Relaxed structures from a DFT study of antisite disorder in ZrAl (Cmcm); long-range order parameter 0.75, where 1 is ordered and 0 random

They can include metastable forms, forms that only their symmetry keeps from distorting, and reference structures, such as a clean host or a free molecule. Many lattices were held, and may come from another functional. Learned potentials proposed many of the starting structures, and made any amorphous part.

A periodic cell (96 Al and 96 Zr atoms), relaxed in PBEsol with the lattice free:
192
Lattice="-6.3637 10.996 8.8551 6.3002 10.9326 -8.8236 -12.6846 0.0259 -8.8556" pbc="T T T"
Al -4.725 11.597 -14.416
Al -8.036 11.78 -14.415
Zr -6.399 9.201 -14.24
Al -9.449 4.809 -12.274
Zr -6.383 12.634 -12.304
Al -8.039 7.589 -12.224
Al -4.7 10.189 -12.169
Al -8.137 10.287 -12.231
Zr -9.598 12.806 -12.206
Zr -3.161 12.828 -12.236
Al -9.451 15.678 -12.161
Zr -4.782 7.337 -12.066
Zr -1.694 10.032 -12.094
Zr -11.079 3.832 -10.179
Al -9.552 6.372 -10.092
Zr -6.46 9.21 -10.122
Al -6.567 6.325 -9.975
Zr -9.634 9.246 -9.97
Al -11.197 11.748 -10.023
Al -7.995 11.743 -10.024
Zr -7.826 14.597 -10.019
Zr -11.271 14.689 -10.02
Al -9.46 17.185 -9.967
Zr -0.056 9.068 -9.936
Al -1.635 11.738 -9.893
Zr -4.801 11.856 -9.935
Al -1.628 14.434 -9.871
Al -6.432 17.25 -9.885
Al 1.315 11.65 -9.81
Zr -3.289 9.201 -9.683
Zr -4.618 14.788 -9.646
Zr -11.336 21.041 -7.968
Al -9.525 4.783 -7.925
Al -6.729 4.746 -7.763
Al -3.034 4.8 -7.819
Zr -4.787 7.182 -7.764
Al -1.654 7.515 -7.756
Al -11.055 7.577 -7.754
Al -7.981 10.254 -7.849
Zr 3.146 12.604 -7.817
Zr -9.631 12.737 -7.826
Zr -12.722 12.848 -7.823
Zr -6.429 12.874 -7.768
Al -9.466 15.644 -7.799
Zr -11.184 18.067 -7.842
Zr -12.571 1.938 -7.663
Al -12.437 4.85 -7.747
Zr 1.455 7.237 -7.679
Zr -8.07 7.424 -7.732
Al -5.126 10.132 -7.675
Al -1.454 10.239 -7.715
Al -11.27 10.282 -7.7
Zr -0.099 12.907 -7.668
Al -12.881 15.715 -7.724
Al -6.448 15.776 -7.681
Zr -8.017 18.315 -7.668
Zr -9.418 1.873 -7.648
Al 1.297 10.182 -7.631
Al 4.829 10.199 -7.642
Zr -3.189 12.663 -7.565
Al -2.928 15.686 -7.605
Zr -4.854 3.821 -5.808
Zr -3.238 9.199 -5.703
Zr -10.959 3.563 -5.633
Zr -14.147 3.792 -5.571
Zr -9.541 6.168 -5.553
Al -6.5 6.236 -5.582
Al -3.098 6.228 -5.587
Al -0.28 6.176 -5.616
Zr 3.058 9.211 -5.635
Al 1.535 11.804 -5.551
Zr -7.846 11.859 -5.602
Zr -4.748 14.603 -5.561
Zr -11.151 14.687 -5.609
Zr -9.582 20.097 -5.593
Zr -6.301 20.173 -5.591
Al -7.791 0.736 -5.524
Al -7.844 3.461 -5.498
Al -12.533 6.299 -5.546
Al -0.067 8.854 -5.524
Al -12.719 8.987 -5.487
Al -6.339 8.953 -5.533
Zr -9.558 9.264 -5.482
Al -1.404 11.564 -5.529
Al -14.134 11.735 -5.522
Al -4.934 11.665 -5.514
Al -11.21 11.798 -5.54
Al -1.635 14.358 -5.492
Zr -14.283 14.631 -5.492
Al -9.687 17.205 -5.545
Al -12.759 17.278 -5.489
Al -6.235 17.251 -5.549
Zr 1.414 14.728 -5.42
Zr -7.978 14.856 -5.376
Al -3.186 17.186 -5.431
Al -0.152 17.19 -5.429
Zr 1.494 7.284 -3.517
Zr -15.86 12.749 -3.48
Zr -3.213 12.741 -3.51
Zr -7.943 18.071 -3.472
Zr -14.203 7.332 -3.371
Zr -4.739 7.297 -3.436
Zr -7.873 7.43 -3.362
Al 1.442 10.198 -3.392
Al -11.335 10.256 -3.359
Zr -9.557 12.741 -3.356
Zr -0.077 12.817 -3.365
Zr -6.213 1.865 -3.337
Zr -3.367 4.491 -3.264
Zr -12.264 4.652 -3.341
Al -6.45 4.756 -3.304
Al -0.134 4.79 -3.349
Zr -1.684 9.929 -3.314
Al -4.805 10.14 -3.292
Al -14.186 10.25 -3.333
Al -7.75 10.266 -3.349
Zr -12.707 12.895 -3.274
Al -9.723 15.708 -3.296
Al -6.224 15.717 -3.3
Al -3.169 15.718 -3.263
Al -0.316 15.687 -3.324
Al -12.723 15.772 -3.319
Zr 1.483 18.061 -3.251
Zr -11.004 7.357 -3.151
Zr -6.293 12.828 -3.213
Zr -4.813 18.288 -3.233
Zr -1.637 18.351 -3.238
Al -4.768 21.163 -3.195
Al -9.269 4.76 -3.148
Zr -1.691 7.098 -3.138
Zr -3.094 1.691 -2.791
Zr -9.541 9.278 -1.291
Zr -7.99 14.657 -1.261
Zr -15.861 9.213 -1.243
Al -7.948 11.739 -1.154
Al -11.152 11.808 -1.155
Zr -14.392 14.626 -1.249
Al -6.304 6.349 -1.09
Al 0.214 6.341 -1.077
Zr -0.008 9.161 -1.066
Al -4.676 11.708 -1.086
Al -14.276 11.783 -1.115
Zr -1.69 11.795 -1.114
Al -17.235 12.018 -1.112
Al -1.679 14.587 -1.103
Al -0.235 17.027 -1.087
Al -6.514 17.197 -1.066
Al -9.4 17.303 -1.113
Al -1.076 0.582 -1.024
Al -3.314 6.192 -0.979
Al -9.265 6.328 -1.026
Zr -12.726 9.248 -1.026
Zr -6.375 9.247 -1.002
Zr -4.689 14.614 -1.02
Zr -11.214 14.85 -0.998
Al -3.206 17.277 -1.032
Al -0.216 19.62 -1.044
Zr -4.898 3.653 -0.907
Zr -1.497 3.805 -0.936
Zr -3.253 9.064 -0.827
Zr -3.277 20.267 -0.833
Zr -9.507 12.909 0.914
Al -11.073 10.266 1.03
Zr -6.354 12.75 0.996
Zr -10.967 7.313 1.058
Al -14.377 10.282 1.076
Zr -12.664 12.799 1.113
Al -6.497 15.628 1.076
Al -3.078 15.712 1.131
Zr -1.558 18.356 1.134
Al -3.224 4.673 1.207
Al -6.476 4.841 1.171
Zr -1.511 7.209 1.151
Zr -7.916 7.384 1.24
Zr -8.192 10.209 1.228
Al -4.885 10.232 1.217
Al -1.503 10.155 1.22
Zr -4.816 7.294 1.263
Zr -3.187 12.712 1.26
Al -3.169 6.263 3.349
Zr -10.588 11.827 3.347
Zr -8.078 14.579 3.32
Zr -4.831 14.795 3.305
Al -3.06 17.301 3.31
Al -9.61 8.901 3.41
Zr -6.513 9.162 3.351
Zr -3.197 9.242 3.394
Al -4.892 11.772 3.366
Al -7.725 11.81 3.461
Al -8.262 10.194 5.539
Zr -6.349 13.026 5.61
Zr -5.279 10.143 5.726

A periodic cell (96 Al and 96 Zr atoms), relaxed in PBEsol with the lattice free:
192
Lattice="9.5683 -10.9668 -0.0363 9.4824 10.8874 0.0265 -0.0089 0.0491 17.7161" pbc="T T T"
Zr 6.221 1.546 0.941
Zr 14.29 -3.718 0.991
Zr 9.496 -9.213 1.082
Zr 6.432 -6.445 1.114
Al 9.379 -6.22 1.078
Al 12.741 -6.181 1.141
Zr 14.228 -0.948 1.094
Al 17.319 -0.9 1.094
Al 1.719 -0.756 1.127
Al 7.959 -0.739 1.129
Zr 15.897 1.547 1.059
Zr 3.164 1.959 1.063
Zr 6.166 4.477 1.109
Zr 11.257 7.13 1.089
Zr 7.893 -3.624 1.215
Al 4.898 -3.513 1.191
Al 4.47 -0.77 1.154
Al 11.163 -0.762 1.196
Zr 12.851 1.85 1.168
Al 9.374 4.733 1.169
Al 12.998 4.703 1.18
Zr 7.783 7.264 1.219
Zr 9.445 1.839 1.253
Zr 11.151 -3.674 1.398
Zr 11.173 3.766 3.236
Zr 9.507 9.156 3.244
Zr 8.066 -7.37 3.344
Zr 11.084 -6.995 3.269
Zr 6.301 -1.796 3.262
Zr 9.472 -1.746 3.341
Al 7.761 0.784 3.306
Al 11.165 0.797 3.343
Al 9.545 6.274 3.306
Al 6.37 -4.724 3.398
Al 9.37 -4.687 3.408
Al 4.747 0.7 3.368
Al 14.271 0.692 3.411
Al 17.493 0.658 3.368
Zr 1.674 1.002 3.359
Zr 7.848 3.733 3.42
Al 6.127 6.198 3.369
Al 12.902 6.217 3.362
Al 12.898 -4.706 3.457
Zr 15.869 -1.835 3.51
Zr 4.507 3.515 3.467
Zr 3.209 -1.826 3.559
Zr 12.616 -1.807 3.588
Zr 14.362 3.596 3.576
Al 7.927 -3.437 5.406
Zr 9.438 1.83 5.38
Zr 11.072 -3.675 5.547
Al 17.543 -0.842 5.547
Al 7.888 -0.704 5.547
Al 6.046 4.726 5.515
Al 9.59 4.718 5.454
Zr 7.77 7.171 5.464
Zr 11.154 7.21 5.499
Al 6.638 -6.276 5.564
Al 9.594 -6.251 5.597
Al 12.531 -6.311 5.639
Al 14.258 -3.384 5.593
Al 1.477 -0.759 5.568
Al 4.968 -0.83 5.628
Al 10.901 -0.752 5.602
Al 14.293 -0.697 5.64
Zr 15.925 1.717 5.588
Zr 6.334 1.836 5.618
Al 12.641 4.648 5.554
Zr 9.551 -9.147 5.654
Zr 4.933 -3.775 5.71
Zr 3.219 1.699 5.685
Zr 12.63 1.718 5.662
Zr 7.806 3.786 7.553
Al 7.901 -7.525 7.746
Al 6.714 -4.768 7.691
Al 9.468 -4.683 7.684
Al 12.822 -4.669 7.702
Zr 3.226 -1.851 7.684
Zr 15.879 -1.897 7.706
Zr 12.602 -1.72 7.733
Al 17.372 0.625 7.741
Al 8 0.828 7.744
Zr 11.042 3.621 7.71
Zr 14.371 3.75 7.674
Al 12.613 6.147 7.72
Al 6.098 6.209 7.737
Zr 9.419 6.376 7.748
Al 11.242 -7.651 7.79
Al 6.326 -2.016 7.818
Al 9.605 -1.982 7.821
Al 1.633 0.661 7.762
Al 4.823 0.686 7.817
Al 10.908 0.736 7.751
Al 14.341 0.784 7.786
Zr 4.648 3.572 7.768
Zr 9.432 9.213 7.877
Zr 4.899 -3.768 9.746
Zr 9.564 -9.214 9.761
Al 9.63 -6.278 9.797
Al 12.677 -6.259 9.862
Al 6.443 -6.23 9.868
Zr 11.168 -3.672 9.878
Zr 8.013 -3.631 9.887
Al 14.23 -3.388 9.891
Al 10.999 -0.785 9.923
Al 17.362 -0.777 9.934
Al 1.665 -0.722 9.924
Al 7.826 -0.75 9.934
Al 14.322 -0.706 9.925
Zr 12.604 1.765 9.872
Zr 15.927 1.8 9.942
Zr 9.418 4.574 9.936
Al 12.745 4.673 9.935
Zr 11.233 7.288 9.929
Al 4.787 -0.822 9.961
Zr 3.186 1.767 9.975
Zr 6.378 1.848 9.956
Al 6.251 4.675 9.977
Zr 7.664 7.321 9.967
Zr 9.44 1.7 10.096
Zr 8.038 -7.319 11.978
Al 9.489 -4.768 12.028
Al 6.481 -4.729 12.035
Zr 9.503 9.165 12.029
Zr 11.126 -7.243 12.088
Al 12.846 -4.691 12.057
Zr 3.122 -1.772 12.12
Zr 9.459 -1.768 12.1
Zr 12.661 -1.783 12.063
Al 11.135 0.742 12.14
Al 17.585 0.684 12.094
Al 1.479 0.786 12.115
Al 14.28 0.789 12.096
Zr 11.15 3.66 12.144
Zr 6.296 -1.84 12.2
Zr 15.916 -1.844 12.168
Al 4.769 0.739 12.185
Al 7.779 0.737 12.232
Zr 4.672 3.626 12.227
Zr 14.333 3.713 12.186
Al 6.161 6.213 12.167
Al 12.789 6.269 12.191
Zr 9.563 6.366 12.156
Zr 7.902 3.697 12.307
Al 8.041 -3.764 14.15
Zr 11.024 -3.601 14.107
Al 9.564 -9.11 14.229
Al 6.569 -6.265 14.244
Al 14.276 -0.767 14.242
Al 12.601 -6.202 14.296
Al 17.645 -0.825 14.339
Al 11.022 -0.713 14.316
Zr 16.064 1.717 14.271
Zr 9.475 1.837 14.292
Zr 12.721 1.827 14.279
Zr 2.983 1.872 14.291
Zr 9.467 -6.31 14.426
Zr 5.019 -3.709 14.369
Zr 14.291 -3.734 14.38
Al 1.577 -0.753 14.403
Al 4.601 -0.82 14.401
Al 6.295 4.668 14.417
Al 12.662 4.741 14.392
Zr 7.895 7.198 14.387
Zr 7.959 -0.985 14.471
Zr 6.287 1.712 14.522
Al 9.647 4.737 14.484
Zr 11.235 7.259 14.609
Zr 15.891 -1.82 16.385
Zr 12.628 -1.719 16.439
Zr 14.364 3.571 16.394
Zr 12.491 -4.582 16.547
Al 17.585 0.631 16.539
Al 14.313 0.71 16.464
Zr 4.613 3.672 16.502
Al 7.944 -7.571 16.618
Zr 6.74 -4.702 16.615
Al 3.129 -1.973 16.62
Al 4.436 0.715 16.56
Al 1.487 0.783 16.589
Al 8.042 0.757 16.636
Zr 11.122 0.963 16.633
Zr 7.989 3.65 16.579
Al 6.358 6.205 16.591
Zr 11.064 -7.303 16.655
Al 9.626 -4.635 16.676
Zr 9.573 -1.863 16.739
Al 13.127 6.232 16.699
Al 9.43 6.281 16.693
Zr 6.172 -1.65 16.776
Zr 11.201 3.96 16.821
Zr 9.553 9.097 16.798

A periodic cell (96 Al and 96 Zr atoms), relaxed in PBEsol with the lattice free:
192
Lattice="6.3831 0.0375 -13.2554 12.7746 0.1193 8.8411 -1.7267 -16.3715 -0.0216" pbc="T T T"
Zr 4.616 -14.64 -12.362
Zr 5.599 -11.629 -12.139
Al 6.385 -8.702 -12.101
Al 6.289 -6.051 -12.114
Zr 7.957 -7.092 -9.964
Zr 6.158 -15.355 -9.916
Al 4.87 -10.1 -9.863
Al 7.723 -10.043 -9.889
Zr 4.788 -7.195 -9.859
Al 6.286 -4.57 -9.933
Al 9.601 -4.506 -9.908
Zr 6.344 -1.639 -9.924
Zr 9.669 -1.564 -9.704
Zr 6.385 -12.606 -9.58
Zr 9.561 -12.565 -9.642
Zr 3.126 -9.034 -7.835
Zr 7.921 -3.537 -7.775
Al 4.548 -0.701 -7.79
Al 4.578 -11.611 -7.668
Zr 9.536 -9.034 -7.736
Al 12.964 -6.18 -7.651
Al 6.376 -6.127 -7.749
Al 9.475 -6.085 -7.738
Zr 4.66 -3.624 -7.713
Zr 11.329 -3.621 -7.675
Al 11.515 -0.687 -7.653
Zr 8.002 -14.6 -7.568
Zr 4.462 -14.548 -7.642
Al 11.062 -14.217 -7.605
Al 7.983 -11.542 -7.593
Al 11.288 -11.543 -7.585
Zr 6.287 -9.102 -7.555
Zr 12.895 -9.071 -7.634
Al 7.874 -0.647 -7.641
Zr 4.649 -7.139 -5.662
Al 2.72 -15.534 -5.606
Al 6.181 -15.499 -5.553
Al 12.642 -15.515 -5.626
Al 15.47 -15.273 -5.624
Zr 6.279 -12.59 -5.566
Zr 11.196 -7.093 -5.645
Al 2.962 -4.674 -5.581
Al 6.314 -4.569 -5.604
Al 9.51 -4.542 -5.603
Zr 2.96 -1.843 -5.594
Zr 6.165 -1.614 -5.56
Zr 9.773 -1.558 -5.637
Al 9.727 -15.456 -5.511
Zr 2.999 -12.682 -5.484
Zr 9.559 -12.592 -5.457
Al 4.522 -10.097 -5.54
Al 7.998 -10.062 -5.509
Al 11.146 -10.014 -5.493
Zr 7.926 -7.109 -5.519
Al 12.913 -4.665 -5.496
Al 15.756 -4.616 -5.473
Zr 12.693 -12.675 -5.421
Al 14.323 -10.134 -5.414
Al 12.78 -1.955 -5.429
Zr 15.802 -1.651 -5.411
Zr 14.392 -7.223 -5.276
Zr 16.195 -12.412 -5.143
Zr 6.219 -9.049 -3.525
Al 6.128 -6.097 -3.483
Al 9.685 -6.1 -3.458
Zr 4.617 -3.536 -3.463
Zr 4.521 -14.651 -3.366
Zr 7.98 -14.594 -3.448
Zr 1.289 -14.439 -3.36
Al 1.304 -11.585 -3.364
Al 4.67 -11.63 -3.381
Al 7.851 -11.606 -3.354
Zr 2.92 -9.117 -3.375
Zr 9.499 -9.031 -3.356
Al 3.09 -6.169 -3.37
Zr 11.104 -3.508 -3.449
Zr 17.467 -3.461 -3.364
Zr 8.016 -0.868 -3.365
Al 4.461 -0.701 -3.355
Zr 14.059 -14.586 -3.328
Al 11.069 -14.223 -3.293
Al 11.129 -11.517 -3.311
Zr 16.085 -9.134 -3.26
Zr 12.68 -9.016 -3.269
Al 12.602 -6.12 -3.317
Zr 7.898 -3.774 -3.341
Zr 1.446 -3.618 -3.323
Al 11.3 -0.668 -3.327
Al 14.149 -0.663 -3.312
Al 17.498 -0.58 -3.327
Al 14.253 -11.604 -3.232
Al 16.04 -6.104 -3.243
Zr 14.301 -3.617 -3.213
Zr 7.89 -6.942 -1.456
Zr 2.968 -12.688 -1.308
Zr 6.146 -1.691 -1.258
Al 2.8 -15.581 -1.186
Al 6.338 -15.509 -1.209
Al 9.598 -15.438 -1.186
Al -0.081 -13.044 -1.244
Zr 9.442 -12.588 -1.171
Zr 16.096 -12.521 -1.24
Zr 4.738 -7.237 -1.219
Zr 14.293 -7.071 -1.192
Al 6.093 -4.654 -1.245
Al 9.652 -4.669 -1.234
Al 12.574 -4.667 -1.174
Al 12.757 -1.952 -1.184
Zr 9.77 -1.645 -1.176
Zr 15.803 -1.635 -1.243
Al 0.018 -15.738 -1.134
Al 12.643 -15.458 -1.106
Al 15.729 -15.395 -1.146
Zr 6.22 -12.585 -1.146
Zr 12.67 -12.594 -1.092
Al 11.01 -10.091 -1.14
Al 14.312 -10.006 -1.141
Zr 7.657 -9.86 -1.117
Zr 11.005 -7.26 -1.116
Al 0.018 -4.653 -1.056
Al 3.165 -4.699 -1.121
Al 15.974 -4.54 -1.108
Al 3.106 -2.018 -1.106
Al 1.337 -10.058 -0.989
Zr 4.416 -10.015 -1.034
Zr 1.61 -7.165 -1.023
Zr 4.612 -14.515 0.84
Zr 7.889 -3.794 0.799
Zr 11.011 -3.433 0.911
Zr 11.148 -14.35 1.013
Al 14.257 -14.143 0.99
Al 11.049 -11.549 1.021
Al 14.416 -11.467 1.004
Zr 12.617 -9.059 1.019
Al 12.628 -6.101 1.026
Al 15.816 -6.036 1.049
Zr 14.198 -3.539 0.981
Zr 7.895 -0.911 1.003
Al 11.427 -0.634 0.989
Al 14.262 -0.605 1.043
Zr 7.923 -14.698 1.077
Zr 1.433 -14.43 1.084
Al 7.881 -11.741 1.126
Zr 9.416 -9.16 1.113
Zr 6.379 -6.396 1.069
Zr 1.609 -3.655 1.149
Zr 4.831 -3.553 1.124
Al 1.712 -0.762 1.139
Al 4.693 -0.69 1.056
Al 4.723 -11.671 1.242
Al 2.035 -11.637 1.19
Al 3.306 -6.115 1.156
Zr 9.359 -6.171 1.346
Zr 6.3 -9.256 1.414
Zr 3.124 -8.964 1.403
Zr 12.729 -12.545 3.084
Al 6.195 -15.636 3.199
Al 9.865 -15.633 3.207
Al 12.656 -15.435 3.245
Zr 9.619 -12.753 3.224
Al 14.266 -9.987 3.199
Zr 11.121 -7.319 3.227
Zr 3.371 -15.453 3.341
Al 11.052 -10.185 3.27
Zr 14.205 -7.072 3.252
Al 6.651 -4.775 3.35
Zr 12.308 -4.46 3.286
Al 9.41 -4.24 3.333
Zr 6.441 -1.883 3.302
Al 12.784 -1.733 3.258
Zr 9.792 -1.481 3.329
Zr 6.282 -12.781 3.431
Al 7.884 -7.671 3.405
Al 7.981 -10.379 3.454
Al 4.773 -10.177 3.499
Zr 4.849 -7.159 3.523
Al 8.024 -14.823 4.917
Zr 12.627 -8.94 5.345
Zr 9.505 -6.211 5.393
Al 11.249 -11.68 5.508
Al 7.985 -3.475 5.535
Al 7.963 -0.739 5.489
Al 14.272 -0.621 5.502
Zr 9.587 -9.231 5.639
Al 12.681 -6.046 5.563
Al 11.346 -0.664 5.6
Zr 10.948 -14.476 5.697
Zr 8.305 -12.084 5.715
Zr 11.012 -3.459 5.778
Al 11.364 -9.999 7.736
Zr 11.158 -7.093 7.762
Zr 12.79 -1.601 7.844
